Relaxed surfaces of RhGe (Pnma)

Miller indices refer to the conventional cell with roughly a = 5.7 Å, b = 3.2 Å, c = 6.5 Å. A slab's termination, or an adsorbate's site, needn't be the most stable one. Unless it was free, the lattice is the bulk crystal's, which may come from another functional.

A (011) slab (12 Ge and 12 Rh atoms), relaxed in r2SCAN:
24
Lattice="5.6529 0 0 0 7.2279 0 0 0 22.1288" pbc="T T F"
Ge 3.893 0.931 7.413
Ge 4.587 4.545 7.413
Rh 0.025 2.464 8.024
Rh 2.801 6.078 8.024
Rh 2.906 2.992 8.255
Rh 5.573 6.606 8.255
Ge 1.684 0.908 8.975
Ge 1.143 4.522 8.975
Ge 4.55 2.855 10.145
Ge 3.93 6.469 10.145
Rh 0.014 0.791 10.984
Rh 2.812 4.405 10.984
Rh 2.84 1.284 11.145
Rh 5.639 4.898 11.145
Ge 1.103 2.835 11.984
Ge 1.723 6.449 11.984
Ge 4.51 1.168 13.154
Ge 3.969 4.782 13.154
Rh 2.747 2.698 13.874
Rh 0.079 6.312 13.874
Rh 5.628 3.226 14.105
Rh 2.851 6.839 14.105
Ge 1.066 1.144 14.715
Ge 1.76 4.758 14.715

A (011) slab with H added as an adsorbate (24 Ge, 1 H and 24 Rh atoms), relaxed in r2SCAN with the first 24 atoms held:
49
Lattice="5.6529 7.2279 0 -5.6529 7.2279 0 0 0 22.1288" pbc="T T F"
Ge -1.066 4.545 6.163
Ge -1.76 8.159 6.163
Ge 3.893 8.159 6.163
Ge -1.066 11.773 6.163
Rh 0.025 2.464 6.774
Rh -2.851 6.078 6.774
Rh 2.801 6.078 6.774
Rh 0.025 9.692 6.774
Rh -0.079 6.606 7.005
Rh -2.747 10.22 7.005
Rh 2.906 10.22 7.005
Rh -0.079 13.834 7.005
Ge 1.143 4.522 7.725
Ge -3.969 8.136 7.725
Ge 1.684 8.136 7.725
Ge 1.143 11.75 7.725
Ge -1.103 2.855 8.895
Ge -1.723 6.469 8.895
Ge 3.93 6.469 8.895
Ge -1.103 10.083 8.895
Rh 0.014 0.791 9.734
Rh -2.84 4.405 9.734
Rh 2.812 4.405 9.734
Rh 0.014 8.019 9.734
Rh -0.019 4.899 9.899
Rh -2.815 8.529 9.912
Rh 2.838 8.511 9.913
Rh -0.01 12.122 9.903
Ge 1.097 2.837 10.717
Ge 1.716 6.444 10.718
Ge -3.928 6.452 10.729
Ge 1.088 10.062 10.732
Ge -1.688 4.784 11.914
Ge -1.145 8.376 11.882
Ge 4.522 8.42 11.909
Ge -1.673 12.027 11.88
Rh 0.074 6.321 12.624
Rh 2.721 9.939 12.603
Rh 0.078 13.553 12.629
Rh 0.01 3.246 12.839
Rh 2.854 6.86 12.823
Rh -2.824 9.951 12.755
Rh -2.807 6.841 12.851
Rh -0.047 10.451 12.963
Ge 1.768 4.794 13.465
Ge -4.577 8.388 13.467
Ge 1.069 8.367 13.475
Ge 1.756 11.995 13.476
H -1.552 10.161 13.892

A (011) slab with H added as an adsorbate (24 Ge, 1 H and 24 Rh atoms), relaxed in r2SCAN with the first 24 atoms held:
49
Lattice="5.6529 7.2279 0 -5.6529 7.2279 0 0 0 22.1288" pbc="T T F"
Ge -1.066 4.545 6.163
Ge -1.76 8.159 6.163
Ge 3.893 8.159 6.163
Ge -1.066 11.773 6.163
Rh 0.025 2.464 6.774
Rh -2.851 6.078 6.774
Rh 2.801 6.078 6.774
Rh 0.025 9.692 6.774
Rh -0.079 6.606 7.005
Rh -2.747 10.22 7.005
Rh 2.906 10.22 7.005
Rh -0.079 13.834 7.005
Ge 1.143 4.522 7.725
Ge -3.969 8.136 7.725
Ge 1.684 8.136 7.725
Ge 1.143 11.75 7.725
Ge -1.103 2.855 8.895
Ge -1.723 6.469 8.895
Ge 3.93 6.469 8.895
Ge -1.103 10.083 8.895
Rh 0.014 0.791 9.734
Rh -2.84 4.405 9.734
Rh 2.812 4.405 9.734
Rh 0.014 8.019 9.734
Rh -0.019 4.89 9.88
Rh -2.804 8.5 9.899
Rh 2.85 8.504 9.889
Rh -0.018 12.115 9.9
Ge 1.119 2.836 10.727
Ge -3.931 6.448 10.73
Ge 1.705 6.451 10.718
Ge 1.116 10.051 10.721
Ge -1.685 4.776 11.914
Ge 4.527 8.419 11.915
Ge -1.697 12.045 11.92
Ge -1.073 8.408 11.973
Rh 0.088 6.299 12.577
Rh -2.887 9.949 12.609
Rh 2.737 9.932 12.597
Rh 0.091 13.557 12.609
Rh -0.003 3.243 12.84
Rh -2.786 6.848 12.835
Rh 2.838 6.894 12.797
Rh -0.015 10.496 12.78
Ge -4.563 8.388 13.447
Ge 1.77 4.802 13.484
Ge 1.769 11.992 13.48
Ge 1.062 8.399 13.679
H 0.756 8.381 15.195
